Relaxed point defects in In9As8Te2Rb (I-4m2)

Each is one defect in a periodic cell, named by the atoms that it adds and removes. Nearby atoms may have rearranged, and its site needn't be the most stable one. Unless it was free, the lattice is the bulk crystal's, which may come from another functional.

Te in place of one Rb atom (As48In54Rb5Te13, charge -1), loosely relaxed in r2SCAN+rVV10:
120
Lattice="8.644 4.322 0 8.644 -8.644 0 -2.161 -2.161 -32.0062" pbc="T T T"
In 6.481 -10.803 -32.003
As 6.479 -8.641 -30.499
As 2.158 -4.32 -30.505
As 6.485 -4.322 -30.5
As 10.805 -4.32 -30.504
As 2.159 0 -30.501
As 6.483 0 -30.502
In 8.643 -8.638 -28.985
In 4.321 -4.314 -28.99
In 8.647 -4.321 -28.985
In 12.962 -4.317 -28.983
In 4.323 0.003 -28.987
In 8.643 0.005 -28.985
As 4.329 -6.472 -27.487
As 8.654 -6.479 -27.48
As 12.97 -6.48 -27.485
As 0 -2.154 -27.484
As 4.326 -2.156 -27.485
As 8.651 -2.156 -27.487
In 6.489 -6.476 -25.967
In 10.814 -6.482 -25.959
In 2.164 -2.151 -25.969
In 6.491 -2.157 -25.969
In 10.812 -2.14 -25.969
In 6.484 2.17 -25.962
As 6.496 -8.633 -24.466
As 2.162 -4.303 -24.465
As 6.494 -4.314 -24.47
As 10.838 -4.304 -24.485
As 2.173 0.001 -24.46
As 6.495 0.005 -24.471
In 4.329 -4.303 -22.952
In 8.677 -4.29 -22.978
In 8.655 -8.632 -22.938
In 12.982 -4.293 -22.937
In 4.341 0.003 -22.941
In 8.647 0.033 -22.935
As 13.009 -6.47 -21.459
As 4.35 -6.449 -21.452
As 8.72 -6.442 -21.49
As 8.658 -2.142 -21.465
As 4.343 -2.153 -21.442
As -0.016 -2.138 -21.42
In 6.566 -6.449 -19.987
In 10.862 -6.475 -19.933
In 10.816 -2.158 -19.944
In 2.168 -2.134 -19.936
In 6.515 -2.111 -19.915
In 6.474 2.199 -19.859
Te 6.47 -8.531 -18.217
Te 2.139 -4.307 -18.179
Te 6.455 -4.299 -18.182
Te 10.849 -4.308 -18.199
Te 2.208 0.015 -18.176
Te 6.431 0.009 -18.146
Rb 8.755 -6.459 -16.154
Rb 12.868 -2.238 -16.092
Rb 8.582 2.178 -16.068
Rb 8.628 -2.181 -16.042
Rb 4.318 -2.073 -15.963
Te 13.627 -6.023 -15.458
Te 14.964 -4.222 -13.916
Te 2.109 0.073 -13.899
Te 6.449 -4.44 -13.846
Te 10.683 -4.344 -13.844
Te 6.612 -0.078 -13.757
Te 10.787 0.013 -13.83
In 4.317 0.054 -12.193
In 8.648 -8.862 -12.13
In 8.606 -4.364 -12.062
In 4.294 -4.31 -12.079
In 12.793 -4.297 -12.06
In 8.695 -0.196 -11.99
As 8.584 -6.613 -10.65
As 12.951 -6.485 -10.599
As 4.308 -2.108 -10.622
As 12.922 -2.143 -10.551
As 8.638 2.025 -10.542
As 8.636 -2.294 -10.445
In 6.474 -6.512 -9.089
In 10.748 -6.527 -9.132
In 2.175 -2.173 -9.078
In 6.461 2.146 -9.069
In 6.42 -2.164 -9.049
In 10.807 -2.201 -8.986
As 6.458 -4.348 -7.565
As 15.111 -4.337 -7.555
As 2.149 -0.012 -7.564
As 10.797 -4.397 -7.545
As 6.455 -0.004 -7.54
As 10.8 0 -7.54
In 8.634 -8.652 -6.054
In 8.623 -4.332 -6.058
In 12.957 -4.356 -6.038
In 4.316 -4.344 -6.035
In 4.298 0.002 -6.037
In 8.63 0.001 -6.047
As 8.626 -6.49 -4.538
As 12.956 -6.498 -4.508
As 4.309 -2.17 -4.537
As 8.631 -2.169 -4.544
As 12.951 -2.186 -4.533
As 8.633 2.159 -4.533
In 6.469 -6.492 -3.024
In 10.782 -6.482 -3.019
In 2.151 -2.165 -3.024
In 6.47 -2.162 -3.029
In 10.788 -2.168 -3.026
In 6.48 2.155 -3.012
As 6.476 -4.325 -1.52
As 10.795 -4.323 -1.509
As 15.124 -4.325 -1.508
As 2.153 -0.002 -1.515
As 6.484 -0.008 -1.51
As 10.801 -0.004 -1.518
In 8.634 -4.321 0
In 12.962 -4.323 0
In 4.317 0.002 -0.005
In 8.646 -0.002 0.001
In 12.963 0.001 -0.004

Te in place of one Rb atom (As48In54Rb5Te13, charge -3), relaxed in r2SCAN+rVV10:
120
Lattice="8.644 4.322 0 8.644 -8.644 0 -2.161 -2.161 -32.0062" pbc="T T T"
In 6.47 -6.483 -32.003
As 6.472 -8.647 -30.503
As 2.145 -4.326 -30.511
As 6.475 -4.326 -30.497
As 10.794 -4.327 -30.511
As 2.155 -0.007 -30.507
As 6.481 -0.005 -30.509
In 8.636 -8.647 -28.984
In 4.306 -4.329 -28.985
In 8.641 -4.331 -28.975
In 12.951 -4.324 -28.982
In 4.322 -0.014 -28.989
In 8.635 -0.001 -28.976
As 4.321 -6.486 -27.485
As 8.649 -6.493 -27.479
As 12.965 -6.494 -27.499
As -0.009 -2.161 -27.481
As 4.316 -2.17 -27.49
As 8.641 -2.165 -27.484
In 6.483 -6.49 -25.952
In 10.817 -6.517 -25.957
In 2.161 -2.161 -25.959
In 6.48 -2.17 -25.953
In 10.803 -2.155 -25.956
In 6.468 2.163 -25.954
As 6.492 -8.647 -24.451
As 2.164 -4.315 -24.465
As 6.496 -4.332 -24.458
As 10.849 -4.338 -24.495
As 6.459 0 -24.478
As 2.157 -0.019 -24.441
In 8.695 -4.362 -22.975
In 8.626 0.055 -22.952
In 8.641 -8.688 -22.892
In 4.327 -4.303 -22.927
In 12.977 -4.314 -22.914
In 4.326 -0.041 -22.903
As 8.697 -2.166 -21.558
As 4.346 -6.462 -21.441
As 8.711 -6.49 -21.435
As 12.972 -6.49 -21.439
As 0 -2.177 -21.375
As 4.305 -2.182 -21.393
In 6.576 -2.185 -20.006
In 10.785 -2.079 -19.953
In 6.538 -6.498 -19.934
In 10.857 -6.43 -19.85
In 6.455 2.127 -19.862
In 2.158 -1.945 -19.773
Te 6.49 -8.616 -18.18
Te 6.482 -4.324 -18.182
Te 10.845 -4.189 -18.207
Te 6.478 -0.113 -18.212
Te 2.201 -4.278 -18.136
Te 2.474 0.214 -17.908
Te 12.883 -6.695 -16.1
Rb 8.738 -6.443 -16.053
Rb 8.536 2.18 -16.117
Rb 12.961 -2.317 -15.979
Rb 8.645 -2.148 -16.02
Rb 4.339 -2.06 -15.917
Te 15.112 -4.381 -13.861
Te 6.472 0.116 -13.874
Te 10.741 -4.407 -13.834
Te 6.465 -4.328 -13.823
Te 2.074 0.049 -13.846
Te 10.771 -0.006 -13.832
In 12.942 -4.371 -12.152
In 4.274 0.054 -12.173
In 8.609 -8.73 -12.09
In 4.288 -4.326 -12.089
In 8.645 -4.313 -12.058
In 8.563 -0.083 -12.085
As 8.601 -6.524 -10.587
As 12.94 -6.487 -10.562
As 12.942 -2.196 -10.606
As 4.299 -2.122 -10.619
As 8.617 -2.191 -10.501
As 8.611 2.094 -10.546
In 6.456 -6.497 -9.096
In 10.754 -6.482 -9.094
In 2.145 -2.157 -9.101
In 6.426 -2.159 -9.069
In 10.807 -2.177 -9.069
In 6.46 2.137 -9.063
As 6.446 -4.336 -7.564
As 15.103 -4.33 -7.557
As 2.142 -0.002 -7.561
As 10.803 0.002 -7.567
As 10.795 -4.335 -7.543
As 6.444 -0.013 -7.527
In 8.625 -8.649 -6.064
In 8.616 -4.322 -6.071
In 8.635 -0.009 -6.072
In 4.303 -4.33 -6.045
In 12.955 -4.334 -6.044
In 4.284 -0.003 -6.038
As 8.622 -6.484 -4.546
As 12.946 -6.489 -4.521
As 4.299 -2.168 -4.527
As 8.628 -2.166 -4.543
As 12.951 -2.169 -4.529
As 8.629 2.153 -4.547
In 6.469 -6.485 -3.026
In 10.776 -6.483 -3.028
In 2.137 -2.169 -3.027
In 6.467 -2.16 -3.031
In 10.786 -2.173 -3.031
In 6.473 2.152 -3.031
As 6.473 -4.321 -1.518
As 10.789 -4.327 -1.513
As 15.12 -4.328 -1.521
As 2.146 -0.004 -1.521
As 6.479 -0.004 -1.513
As 10.792 -0.01 -1.523
In 12.96 -4.329 -0.005
In 17.279 -4.323 -0.001
In 4.311 -0.003 -0.008
In 8.642 -0.009 0.002
In 12.954 -0.005 -0.006

Te in place of one Rb atom (As48In54Rb5Te13, charge -2, atomic moments summing to 0.6 μB), loosely relaxed in r2SCAN+rVV10:
120
Lattice="8.644 4.322 0 8.644 -8.644 0 -2.161 -2.161 -32.0062" pbc="T T T"
As 6.474 -8.645 -30.499
As 2.15 -4.323 -30.503
As 6.477 -4.326 -30.496
As 10.796 -4.324 -30.506
As 2.154 -0.005 -30.503
As 6.48 -0.004 -30.505
In 8.637 -8.645 -28.984
In 4.312 -4.322 -28.985
In 8.64 -4.326 -28.979
In 12.954 -4.319 -28.985
In 4.32 -0.006 -28.991
In 8.636 0.003 -28.979
As 4.323 -6.481 -27.484
As 8.65 -6.488 -27.48
As 12.969 -6.486 -27.496
As -0.004 -2.157 -27.479
As 4.323 -2.161 -27.487
As 8.645 -2.16 -27.484
In 6.487 -6.484 -25.96
In 10.819 -6.504 -25.963
In 2.165 -2.155 -25.963
In 6.485 -2.156 -25.959
In 10.806 -2.153 -25.96
In 6.474 2.175 -25.958
As 6.498 -8.636 -24.45
As 2.168 -4.311 -24.468
As 6.494 -4.321 -24.471
As 10.849 -4.331 -24.493
As 6.471 0.013 -24.475
As 2.165 -0.007 -24.449
In 8.686 -4.341 -22.987
In 8.637 0.062 -22.955
In 8.654 -8.654 -22.904
In 4.332 -4.315 -22.939
In 12.981 -4.304 -22.917
In 4.329 -0.016 -22.916
As 8.703 -2.153 -21.558
As 4.347 -6.458 -21.435
As 8.698 -6.463 -21.441
As 12.984 -6.479 -21.437
As 0.006 -2.154 -21.393
As 4.345 -2.176 -21.431
In 6.589 -2.194 -20.004
In 6.534 -6.492 -19.923
In 10.849 -6.398 -19.879
In 10.787 -2.085 -19.946
In 2.199 -2.025 -19.852
In 6.471 2.143 -19.861
Te 6.489 -8.614 -18.172
Te 6.479 -4.318 -18.178
Te 10.852 -4.192 -18.197
Te 6.501 -0.104 -18.233
Te 2.193 -4.265 -18.144
Te 2.329 0.152 -18.02
Te 12.756 -6.834 -16.201
Rb 8.515 2.178 -16.063
Rb 8.74 -6.428 -16.014
Rb 12.971 -2.283 -15.959
Rb 8.64 -2.141 -16.002
Rb 4.326 -2.038 -15.929
Te 15.109 -4.37 -13.848
Te 6.462 -4.32 -13.825
Te 10.746 -4.342 -13.818
Te 10.773 0.023 -13.833
Te 2.079 0.071 -13.842
Te 6.496 0.064 -13.836
In 4.28 0.033 -12.16
In 8.617 -8.749 -12.084
In 12.945 -4.368 -12.131
In 4.288 -4.331 -12.082
In 8.63 -4.344 -12.057
In 8.593 -0.078 -12.065
As 8.595 -6.541 -10.583
As 12.936 -6.497 -10.564
As 12.941 -2.195 -10.595
As 4.297 -2.134 -10.608
As 8.621 -2.207 -10.517
As 8.608 2.087 -10.529
In 6.453 -6.497 -9.084
In 10.753 -6.497 -9.093
In 2.146 -2.168 -9.086
In 6.435 -2.164 -9.07
In 10.802 -2.186 -9.065
In 6.45 2.13 -9.055
As 6.449 -4.335 -7.559
As 15.103 -4.335 -7.553
As 2.142 -0.011 -7.556
As 10.8 -0.01 -7.559
As 10.79 -4.347 -7.546
As 6.449 -0.02 -7.525
In 8.624 -8.655 -6.058
In 8.618 -4.329 -6.064
In 8.635 -0.013 -6.061
In 4.303 -4.334 -6.044
In 12.952 -4.341 -6.046
In 4.288 -0.01 -6.036
As 8.623 -6.489 -4.539
As 12.947 -6.494 -4.519
As 4.298 -2.173 -4.524
As 8.627 -2.171 -4.537
As 12.948 -2.175 -4.531
As 8.628 2.149 -4.539
In 6.466 -6.49 -3.028
In 10.779 -6.485 -3.025
In 2.138 -2.169 -3.023
In 6.466 -2.166 -3.029
In 10.787 -2.172 -3.029
In 6.471 2.149 -3.026
As 6.473 -4.327 -1.515
As 10.793 -4.327 -1.509
As 15.12 -4.329 -1.515
As 2.147 -0.004 -1.515
As 6.478 -0.009 -1.51
As 10.794 -0.01 -1.515
In 8.633 -4.322 0.001
In 12.961 -4.327 -0.003
In 17.279 -4.322 0
In 4.312 -0.003 -0.005
In 8.641 -0.007 0.001
In 12.956 -0.002 -0.004

Te in place of one In atom (As48In53Rb6Te13, charge +1), relaxed in r2SCAN+rVV10:
120
Lattice="8.644 4.322 0 8.644 -8.644 0 -2.161 -2.161 -32.0062" pbc="T T T"
As 6.485 -8.644 -30.503
As 2.158 -4.322 -30.509
As 6.482 -4.322 -30.501
As 10.807 -4.323 -30.51
As 2.16 -0.001 -30.505
As 6.48 -0.001 -30.503
In 8.646 -8.643 -29
In 4.316 -4.322 -29.006
In 8.649 -4.326 -29.007
In 12.966 -4.32 -29.007
In 4.319 -0.003 -29.001
In 8.643 -0.005 -29.006
As 4.32 -6.482 -27.489
As 8.651 -6.482 -27.484
As 12.965 -6.48 -27.489
As 0.003 -2.166 -27.489
As 4.317 -2.165 -27.485
As 8.65 -2.165 -27.489
In 6.483 -6.47 -25.997
In 10.811 -6.472 -25.983
In 2.157 -2.174 -25.984
In 6.485 -2.18 -25.999
In 10.807 -2.162 -25.984
In 6.484 2.159 -25.997
As 6.487 -8.637 -24.493
As 2.189 -4.328 -24.452
As 6.488 -4.325 -24.462
As 10.787 -4.319 -24.452
As 2.168 -0.002 -24.479
As 6.492 -0.014 -24.495
In 8.643 -8.581 -23
In 12.974 -4.264 -23.003
In 4.339 -0.073 -23
In 8.648 -0.069 -23.003
In 4.347 -4.335 -22.939
In 8.631 -4.317 -22.938
As 12.905 -6.491 -21.551
As 0.076 -2.163 -21.552
As 4.335 -6.492 -21.419
As 8.65 -6.48 -21.423
As 4.331 -2.173 -21.422
As 8.642 -2.161 -21.416
In 6.492 -6.464 -19.906
In 10.808 -6.488 -19.905
In 2.172 -2.165 -19.907
In 6.487 -2.185 -19.901
In 10.812 -2.163 -19.917
Te 6.491 2.154 -19.908
Te 2.124 -4.324 -18.156
Te 10.847 -4.326 -18.158
Te 2.162 -0.005 -18.153
Te 6.487 -4.326 -18.123
Te 6.501 -8.569 -17.993
Te 6.476 -0.086 -17.983
Rb 12.931 -6.48 -15.906
Rb 8.685 -6.437 -15.914
Rb 0.036 -2.163 -15.908
Rb 4.281 -2.207 -15.914
Rb 8.678 -2.203 -15.918
Rb 12.934 -2.123 -15.916
Te 15.127 -4.32 -13.873
Te 6.483 -0.009 -13.873
Te 6.484 -4.32 -13.844
Te 10.809 -4.313 -13.826
Te 2.161 0.003 -13.843
Te 10.801 -0.006 -13.825
In 8.637 -8.64 -12.082
In 4.327 -4.321 -12.064
In 8.638 -4.318 -12.064
In 12.981 -4.317 -12.073
In 4.33 0 -12.083
In 8.628 -0.002 -12.073
As 8.645 -6.484 -10.577
As 12.977 -6.483 -10.584
As 4.325 -2.155 -10.578
As 8.64 -2.157 -10.572
As 12.973 -2.161 -10.572
As 8.638 2.165 -10.583
In 6.489 -6.482 -9.057
In 10.813 -6.483 -9.072
In 2.159 -2.156 -9.07
In 6.481 -2.156 -9.059
In 10.807 -2.161 -9.064
In 6.485 2.161 -9.06
As 6.484 -4.319 -7.559
As 10.805 -4.324 -7.563
As 15.127 -4.323 -7.557
As 2.162 0.003 -7.564
As 6.483 0.003 -7.555
As 10.807 0.004 -7.566
In 8.647 -8.644 -6.048
In 4.322 -4.322 -6.049
In 8.645 -4.321 -6.048
In 12.965 -4.323 -6.047
In 4.319 0.002 -6.046
In 8.648 0 -6.049
As 8.643 -6.482 -4.541
As 12.964 -6.482 -4.538
As 4.32 -2.161 -4.541
As 8.644 -2.16 -4.54
As 12.964 -2.161 -4.541
As 8.645 2.16 -4.541
In 6.481 -6.483 -3.032
In 10.801 -6.48 -3.03
In 2.16 -2.162 -3.03
In 6.481 -2.159 -3.032
In 10.804 -2.162 -3.03
In 6.484 2.16 -3.032
As 6.483 -4.322 -1.521
As 10.804 -4.321 -1.516
As 15.128 -4.323 -1.521
As 2.158 0.001 -1.52
As 6.483 0 -1.518
As 10.804 -0.001 -1.519
In 4.322 -4.323 -0.016
In 8.641 -4.321 -0.012
In 12.968 -4.324 -0.015
In -0.001 0 -0.012
In 4.319 0.001 -0.016
In 8.644 -0.002 -0.012

As in place of one Rb atom (As49In54Rb5Te12, charge +1, atomic moments summing to 0.5 μB), relaxed in r2SCAN+rVV10:
120
Lattice="8.644 4.322 0 8.644 -8.644 0 -2.161 -2.161 -32.0062" pbc="T T T"
As 6.482 -8.631 -30.497
As 2.164 -4.31 -30.492
As 6.486 -4.307 -30.5
As 10.807 -4.31 -30.491
As 2.159 0.012 -30.493
As 6.483 0.013 -30.5
In 8.64 -8.628 -28.982
In 4.329 -4.305 -28.983
In 8.642 -4.305 -28.982
In 12.967 -4.306 -28.978
In 4.322 0.017 -28.985
In 8.641 0.015 -28.986
As 4.328 -6.464 -27.462
As 8.643 -6.466 -27.466
As 12.97 -6.469 -27.461
As 0.001 -2.147 -27.47
As 4.335 -2.142 -27.466
As 8.646 -2.142 -27.466
In 10.804 -6.459 -25.956
In 2.167 -2.149 -25.971
In 10.807 -2.137 -25.958
In 6.489 2.174 -25.953
In 6.488 -6.465 -25.949
In 6.493 -2.134 -25.947
As 2.164 0.011 -24.453
As 6.495 -8.631 -24.434
As 2.163 -4.296 -24.436
As 6.481 -4.298 -24.433
As 10.804 -4.295 -24.44
As 6.507 0.025 -24.414
In 8.662 -8.632 -22.93
In 4.319 -4.309 -22.925
In 8.641 -4.274 -22.929
In 12.969 -4.286 -22.94
In 4.319 0.024 -22.947
In 8.671 0.04 -22.893
As 4.328 -6.464 -21.406
As 8.671 -6.459 -21.432
As 12.981 -6.462 -21.428
As 4.358 -2.131 -21.413
As 8.656 -2.128 -21.382
As 0.017 -2.116 -21.344
In 6.511 -6.492 -19.931
In 10.828 -6.363 -19.931
In 2.231 -2.241 -19.896
In 10.823 -2.196 -19.876
In 6.497 -2.129 -19.867
In 6.454 2.197 -19.87
Te 6.515 -4.335 -18.16
Te 6.478 -8.61 -18.13
Te 2.096 -4.34 -18.089
Te 10.861 -4.322 -18.071
Te 6.287 0.041 -18.072
Te 1.948 0.08 -18.04
As 3.571 0.976 -16.123
Rb 4.396 -2.426 -16.008
Rb 12.981 -2.25 -15.972
Rb 8.644 -2.193 -15.975
Rb 8.497 2.084 -16.018
Rb 8.595 -6.436 -15.929
Te 2.266 -0.176 -14.04
Te 10.835 -4.44 -13.905
Te 15.127 -4.412 -13.917
Te 6.473 -0.023 -13.92
Te 10.815 -0.036 -13.877
Te 6.497 -4.356 -13.826
In 8.555 -8.525 -12.122
In 4.322 -4.318 -12.078
In 12.979 -4.321 -12.128
In 8.702 -4.249 -12.118
In 4.404 0.024 -12.093
In 8.628 0.034 -12.133
As 8.698 2.23 -10.668
As 12.984 -6.464 -10.602
As 8.689 -6.408 -10.602
As 12.981 -2.171 -10.604
As 4.332 -2.142 -10.601
As 8.66 -2.109 -10.602
In 6.502 -6.471 -9.092
In 10.835 -6.477 -9.062
In 2.174 -2.136 -9.081
In 6.502 -2.145 -9.083
In 10.821 -2.14 -9.083
In 6.533 2.195 -9.113
As 6.502 -4.309 -7.584
As 10.815 -4.302 -7.577
As 15.151 -4.305 -7.582
As 2.175 0.011 -7.564
As 6.514 0.031 -7.598
As 10.818 0.022 -7.58
In 4.339 -4.304 -6.063
In 8.657 -4.308 -6.051
In 12.982 -4.306 -6.063
In 4.352 0.025 -6.066
In 8.659 0.014 -6.054
In 8.656 -8.63 -6.043
As 12.978 -6.464 -4.551
As 4.34 -2.14 -4.559
As 12.976 -2.145 -4.556
As 8.649 -6.467 -4.542
As 8.65 -2.146 -4.546
As 8.653 2.172 -4.543
In 6.485 -6.471 -3.026
In 10.814 -6.467 -3.031
In 2.177 -2.145 -3.036
In 6.488 -2.147 -3.026
In 10.815 -2.15 -3.034
In 6.49 2.172 -3.026
As 6.486 -4.309 -1.517
As 10.813 -4.307 -1.519
As 15.131 -4.31 -1.517
As 2.169 0.014 -1.522
As 6.487 0.013 -1.515
As 10.816 0.014 -1.525
In 8.651 -8.632 -0.006
In 4.327 -4.311 0.001
In 8.649 -4.31 -0.006
In 12.971 -4.31 0.001
In 4.325 0.012 0
In 8.654 0.014 -0.009

Rb in place of one Te atom (As48In54Rb7Te11, charge +1), loosely relaxed in r2SCAN+rVV10:
120
Lattice="8.644 4.322 0 8.644 -8.644 0 -2.161 -2.161 -32.0062" pbc="T T T"
As 6.477 -8.64 -30.526
As 2.156 -4.318 -30.51
As 6.488 -4.32 -30.525
As 10.803 -4.322 -30.501
As 2.154 0.004 -30.5
As 6.465 0.006 -30.527
In 8.625 -8.642 -29.012
In 4.331 -4.322 -29.028
In 8.637 -4.321 -29.005
In 12.972 -4.315 -29.01
In 4.319 0.005 -29.003
In 8.621 0.011 -29.03
As 4.332 -6.473 -27.507
As 8.613 -6.487 -27.505
As 12.991 -6.471 -27.504
As -0.02 -2.163 -27.508
As 4.328 -2.171 -27.52
As 8.627 -2.142 -27.525
In 10.802 -6.482 -26.057
In 6.469 -6.485 -25.969
In 2.156 -2.201 -26.041
In 6.48 -2.159 -26.009
In 10.796 -2.119 -26.044
In 6.489 2.171 -25.966
As 10.71 -4.301 -24.59
As 2.246 -0.016 -24.59
As 6.481 -8.639 -24.451
As 2.161 -4.322 -24.479
As 6.467 -4.299 -24.476
As 6.497 -0.018 -24.476
In 8.766 -8.614 -23.095
In 12.837 -4.318 -23.103
In 4.321 -4.264 -22.961
In 8.624 -4.283 -22.975
In 8.648 -0.058 -22.964
In 4.337 -0.037 -22.983
As 4.283 -6.497 -21.583
As 12.858 -6.468 -21.57
As 0.05 -2.137 -21.597
As 8.722 -6.486 -21.543
As 8.656 -2.177 -21.371
As 4.31 -2.14 -21.372
In 6.491 -7.065 -20.267
In 15.102 -5.965 -20.312
In 10.89 -2.173 -19.951
In 10.799 -6.491 -19.931
In 2.075 -2.161 -19.949
In 6.483 -2.171 -19.849
Te 6.593 -4.677 -18.313
Te 6.382 0.371 -18.321
Te 2.161 -4.325 -18.173
Te 11.207 -4.334 -18.131
Te 1.771 -0.005 -18.122
Rb 6.523 -8.741 -17.246
Rb 8.586 -2.195 -16.184
Rb 4.401 -2.146 -16.178
Rb 12.798 -6.709 -15.751
Rb 8.807 -6.266 -15.769
Rb 4.24 -6.246 -15.817
Rb 8.779 1.898 -15.784
Te 15.13 -4.318 -13.863
Te 6.492 -4.258 -13.829
Te 10.838 -4.239 -13.808
Te 2.137 -0.104 -13.798
Te 6.487 -0.065 -13.825
Te 10.818 -0.016 -13.766
In 8.635 -8.647 -12.024
In 4.354 -4.306 -12.022
In 8.651 -4.286 -12.049
In 12.979 -4.311 -12.026
In 4.328 -0.034 -12.041
In 8.634 -0.012 -12.025
As 8.645 -6.464 -10.57
As 12.971 -6.494 -10.57
As 4.328 -2.163 -10.516
As 8.646 -2.157 -10.52
As 12.994 -2.153 -10.538
As 8.624 2.157 -10.542
In 6.504 -6.479 -9.019
In 10.807 -6.479 -9.048
In 2.146 -2.163 -9.026
In 6.489 -2.156 -9.002
In 10.823 -2.157 -9.026
In 6.469 2.162 -9.021
As 6.491 -4.323 -7.521
As 10.811 -4.324 -7.541
As 15.13 -4.32 -7.531
As 2.155 0.007 -7.544
As 6.481 0.008 -7.519
As 10.804 0.001 -7.53
In 8.647 -8.646 -6.018
In 4.323 -4.32 -6.019
In 8.654 -4.321 -6.014
In 12.967 -4.321 -6.02
In 4.312 0.002 -6.021
In 8.646 0 -6.01
As 8.643 -6.483 -4.521
As 12.962 -6.482 -4.524
As 4.316 -2.158 -4.524
As 8.642 -2.161 -4.516
As 12.962 -2.16 -4.526
As 8.645 2.163 -4.517
In 6.477 -6.479 -3.015
In 10.803 -6.481 -3.012
In 2.161 -2.16 -3.007
In 6.474 -2.158 -3.012
In 10.805 -2.161 -3.011
In 6.479 2.162 -3.014
As 6.476 -4.32 -1.513
As 10.809 -4.321 -1.513
As 15.117 -4.319 -1.519
As 2.16 0.004 -1.511
As 6.477 0.003 -1.514
As 10.807 0 -1.512
In 8.635 -8.639 -0.019
In 8.643 -4.318 -0.019
In 12.966 -4.32 0.001
In 4.319 0.006 -0.002
In 8.642 0.002 -0.015
In 12.963 0 0.001

Rb in place of one Te atom (As48In54Rb7Te11, charge +3), relaxed in r2SCAN+rVV10:
120
Lattice="8.644 4.322 0 8.644 -8.644 0 -2.161 -2.161 -32.0062" pbc="T T T"
As 6.484 -8.643 -30.516
As 2.159 -4.321 -30.514
As 6.488 -4.319 -30.513
As 10.812 -4.321 -30.504
As 2.155 0.001 -30.504
As 6.477 -0.001 -30.513
In 8.636 -8.633 -29.022
In 4.323 -4.311 -29.04
In 8.648 -4.318 -29.026
In 12.978 -4.329 -29.023
In 4.318 -0.001 -29.026
In 8.639 -0.005 -29.035
As 4.348 -6.474 -27.518
As 8.651 -6.474 -27.485
As 12.97 -6.489 -27.489
As -0.013 -2.165 -27.508
As 4.328 -2.162 -27.496
As 8.643 -2.158 -27.494
In 10.831 -2.164 -26.061
In 10.813 -6.484 -26.007
In 6.488 -6.443 -26.013
In 2.15 -2.162 -26.048
In 6.483 -2.161 -26.01
In 6.486 2.123 -26.013
As 6.49 -8.644 -24.518
As 2.177 -4.33 -24.522
As 10.849 -4.3 -24.495
As 2.147 -0.019 -24.49
As 6.493 -4.303 -24.444
As 6.485 -0.02 -24.445
In 8.617 -8.643 -23.035
In 4.296 -4.276 -23.003
In 8.703 -4.254 -23.027
In 13.014 -4.326 -23.023
In 4.286 -0.058 -23.005
In 8.693 -0.068 -23.023
As 4.278 -6.482 -21.472
As 8.774 -6.461 -21.5
As 12.889 -6.498 -21.467
As 0.095 -2.178 -21.507
As 4.318 -2.162 -21.366
As 8.669 -2.167 -21.369
In 6.535 -5.796 -20.439
In 6.507 1.47 -20.44
In 6.491 -2.164 -19.853
In 10.815 -6.494 -19.811
In 2.155 -2.203 -19.848
In 10.83 -2.13 -19.849
Rb 6.323 -8.646 -18.322
Te 6.567 -4.417 -18.07
Te 2.154 -4.328 -18.063
Te 11.127 -4.315 -18.077
Te 1.757 -0.02 -18.096
Te 6.382 0.092 -18.071
Rb 4.254 -2.162 -15.871
Rb 8.679 -2.159 -15.861
Rb 12.799 -6.624 -15.661
Rb 8.761 -6.365 -15.67
Rb 4.222 -6.331 -15.669
Rb 8.697 2.017 -15.691
Te 15.102 -4.334 -14
Te 6.472 -4.273 -13.841
Te 10.799 -4.274 -13.793
Te 2.13 -0.07 -13.788
Te 6.458 -0.052 -13.84
Te 10.785 0.006 -13.755
In 8.578 -8.653 -12.068
In 12.99 -4.317 -12.066
In 4.333 -4.304 -12.012
In 8.616 -4.299 -12.022
In 4.315 -0.023 -12.02
In 8.598 -0.013 -12.009
As 8.607 -6.489 -10.586
As 12.973 -6.477 -10.582
As 12.99 -2.167 -10.568
As 8.588 2.17 -10.563
As 4.317 -2.16 -10.521
As 8.618 -2.161 -10.524
In 10.789 -6.478 -9.077
In 10.812 -2.165 -9.051
In 6.481 -6.482 -9.017
In 2.123 -2.153 -9.046
In 6.468 -2.157 -8.993
In 6.455 2.166 -9.013
As 10.796 -4.328 -7.564
As 2.149 0.014 -7.565
As 10.795 0.001 -7.562
As 6.476 -4.327 -7.525
As 15.118 -4.317 -7.529
As 6.47 0.01 -7.523
In 8.644 -8.639 -6.03
In 4.304 -4.319 -6.032
In 8.646 -4.319 -6.028
In 12.949 -4.321 -6.032
In 4.299 0.009 -6.029
In 8.645 0.001 -6.03
As 8.64 -6.48 -4.529
As 12.952 -6.477 -4.527
As 4.309 -2.157 -4.536
As 8.64 -2.158 -4.529
As 12.951 -2.159 -4.534
As 8.644 2.163 -4.533
In 6.472 -6.482 -3.034
In 10.795 -6.478 -3.019
In 2.157 -2.162 -3.024
In 6.472 -2.156 -3.034
In 10.798 -2.161 -3.022
In 6.478 2.162 -3.034
As 6.478 -4.319 -1.525
As 10.803 -4.318 -1.509
As 15.123 -4.32 -1.521
As 2.157 0.001 -1.518
As 6.477 0.003 -1.52
As 10.806 0.001 -1.514
In 4.326 -4.324 -0.022
In 8.636 -4.318 -0.026
In 12.968 -4.321 -0.019
In -0.003 -0.002 -0.026
In 4.316 0.004 -0.024
In 8.641 0 -0.029
